Crystal record: Mg4Au4Al3Ga (P-43m)

This crystal was modelled from MgAuIn (F-43m; itself a constructed crystal) by replacing In by Ga, then replacing 75% of the Ga by Al in an ordered pattern.

Method
The geometry is from r2SCAN (our DFT code, 500 eV cutoff) under symmetry constraints. Values from the hybrid HSE06 (our DFT code), PBEsol (our DFT code) and the machine-learned potential PET-OMAD-S follow a separate relaxation.

Computing times, on virtual CPUs of a shared AMD EPYC server
Method | k-points | One run
r2SCAN (our DFT code) | 6×6×6 | 65 s on 1 CPU
PBEsol (our DFT code) | 6×6×6 | 32 s on 1 CPU
SCAN (VASP) | 6×6×6 | not given
HSE06 (our DFT code) | 6×6×6 | 56 s on 8 CPUs
PET-OMAD-S | n/a | under 1 s on 1 CPU
One run is the wall time to compute the 12-atom cell from scratch, at fixed geometry with those k-points, plus any analysis of its bands, orbitals and charges, which differs between methods.

HSE06 tends to make a metal's bands too wide and its moments too large, so a GGA is often nearer to measurement. The density of states is a broadened average over interpolated bands, and can be 20% or more from the value at the Fermi level itself.

Structure
The crystal is cubic (P-43m). Its primitive cell in POSCAR format:
Mg4Au4Al3Ga
1.0
0 0 -6.1918
6.1918 0 0
0 -6.1918 0
Mg Al Ga Au
4 3 1 4
Direct
0 0 0
0 0.5 0.5
0.5 0 0.5
0.5 0.5 0
0.5 0.5 0.5
0.5 0 0
0 0.5 0
0 0 0.5
0.2526 0.7474 0.2474
0.2526 0.2526 0.7526
0.7474 0.7474 0.7526
0.7474 0.2526 0.2474

Properties
Formation energy (eV/atom): r2SCAN gives −0.450, HSE06 gives −0.404, PBEsol gives −0.415, PET-OMAD-S gives −0.412
Volume per atom (Å³): r2SCAN gives 19.78, HSE06 gives 20.00, PBEsol gives 19.66, PET-OMAD-S gives 19.67
Bulk modulus (GPa): HSE06 gives 78, PBEsol gives 81, PET-OMAD-S gives 74
Density of states within 0.4 eV of E_F (states/eV per atom): r2SCAN gives 0.37, HSE06 gives 0.34, PBEsol gives 0.38

It has no band gap in r2SCAN. It has none in HSE06 either.

Stability
At 0 K, r2SCAN finds no imaginary vibration at the zone centre.